Relaxed structures from a DFT study of Sc on Ta's site in TaC (Fm-3m)

They can include metastable forms and reference structures, such as a clean host or a free molecule. Learned potentials proposed many of the starting structures, and made any amorphous part.

A periodic cell (C64ScTa63), relaxed in PBEsol:
128
Lattice="0 8.8778 8.8778 8.8778 0 8.8778 8.8778 8.8778 0" pbc="T T T"
Ta 2.211 0.001 2.213
C 2.219 2.223 2.221
Ta 4.439 2.221 2.219
C 4.437 4.44 2.218
Ta 6.656 4.439 2.219
C 6.654 6.658 2.221
Ta 8.876 6.666 2.213
C 8.876 8.879 2.242
Ta 4.437 0.001 4.438
C 4.437 2.221 4.438
Ta 6.657 2.221 4.437
C 2.217 4.44 4.438
Ta 4.436 4.441 4.438
C 6.656 4.44 4.438
Ta 8.876 4.44 4.438
C 4.437 6.66 4.439
Ta 6.656 6.66 4.44
C 8.876 6.661 4.438
Ta 11.095 6.66 4.44
C 6.658 8.879 4.438
C 11.094 8.879 4.438
C 8.876 11.097 4.438
Ta 11.095 11.099 4.44
Ta 8.876 8.88 4.452
Ta 6.662 0.001 6.664
C 6.654 2.223 6.656
Ta 8.876 2.215 6.664
C 4.437 4.44 6.658
Ta 6.657 4.442 6.658
C 8.876 4.44 6.659
Ta 11.094 4.442 6.658
C 2.219 6.658 6.656
Ta 4.439 6.66 6.658
C 6.656 6.66 6.658
Ta 8.875 6.662 6.66
C 11.095 6.66 6.658
Ta 13.313 6.66 6.658
C 4.437 8.879 6.659
Ta 6.659 8.879 6.66
C 8.876 8.879 6.666
Ta 11.093 8.879 6.66
C 13.315 8.879 6.659
C 6.656 11.099 6.658
Ta 8.876 11.096 6.66
C 11.095 11.099 6.658
Ta 13.313 11.099 6.658
C 8.876 13.319 6.659
Ta 11.095 13.316 6.658
Sc 8.876 0.001 8.877
Ta 6.662 2.215 8.877
C 8.876 2.244 8.877
Ta 11.089 2.215 8.877
Ta 4.437 4.44 8.877
C 6.658 4.44 8.877
C 11.094 4.44 8.877
Ta 13.315 4.44 8.877
Ta 8.876 4.454 8.877
Ta 2.211 6.666 8.877
C 4.437 6.661 8.877
Ta 6.659 6.662 8.877
C 8.876 6.668 8.877
Ta 11.093 6.662 8.877
C 13.315 6.661 8.877
Ta 15.54 6.666 8.877
C 2.241 8.879 8.877
Ta 4.451 8.879 8.878
C 6.665 8.879 8.877
Ta 8.876 8.879 8.877
C 11.086 8.879 8.877
Ta 13.301 8.88 8.878
C 15.511 8.879 8.877
C 4.436 11.097 8.877
Ta 6.658 11.096 8.877
C 8.876 11.09 8.877
Ta 11.093 11.097 8.877
C 13.315 11.097 8.877
C 6.658 13.318 8.877
Ta 8.876 13.304 8.877
C 11.094 13.319 8.877
C 8.876 15.514 8.877
Ta 8.876 2.215 11.09
Ta 6.656 4.442 11.097
C 8.876 4.44 11.095
Ta 11.095 4.442 11.096
Ta 4.438 6.66 11.096
C 6.656 6.66 11.097
Ta 8.876 6.662 11.095
C 11.095 6.66 11.097
Ta 13.313 6.66 11.096
C 4.436 8.879 11.095
Ta 6.659 8.879 11.094
C 8.876 8.879 11.088
Ta 11.093 8.879 11.095
C 13.315 8.879 11.095
Ta 15.54 8.879 11.091
C 6.656 11.099 11.097
Ta 8.875 11.096 11.095
C 11.095 11.099 11.097
Ta 13.313 11.098 11.096
C 15.532 11.1 11.099
C 8.876 13.319 11.095
Ta 11.095 13.317 11.096
C 13.315 13.318 11.096
C 11.097 15.536 11.099
Ta 8.876 4.44 13.316
Ta 6.656 6.66 13.315
C 8.876 6.661 13.316
Ta 11.095 6.66 13.314
C 6.658 8.879 13.316
Ta 8.876 8.88 13.302
C 11.094 8.879 13.317
Ta 13.314 8.879 13.316
C 8.876 11.097 13.317
Ta 11.095 11.098 13.314
C 13.315 11.098 13.316
Ta 15.534 11.099 13.318
C 11.095 13.318 13.316
Ta 13.315 13.318 13.316
C 15.534 13.318 13.316
C 13.314 15.538 13.316
Ta 8.876 6.666 15.542
C 8.876 8.879 15.512
Ta 11.089 8.879 15.542
C 11.097 11.101 15.534
Ta 13.316 11.099 15.536
C 13.315 13.318 15.536
Ta 15.535 13.317 15.536
C 15.532 15.536 15.534
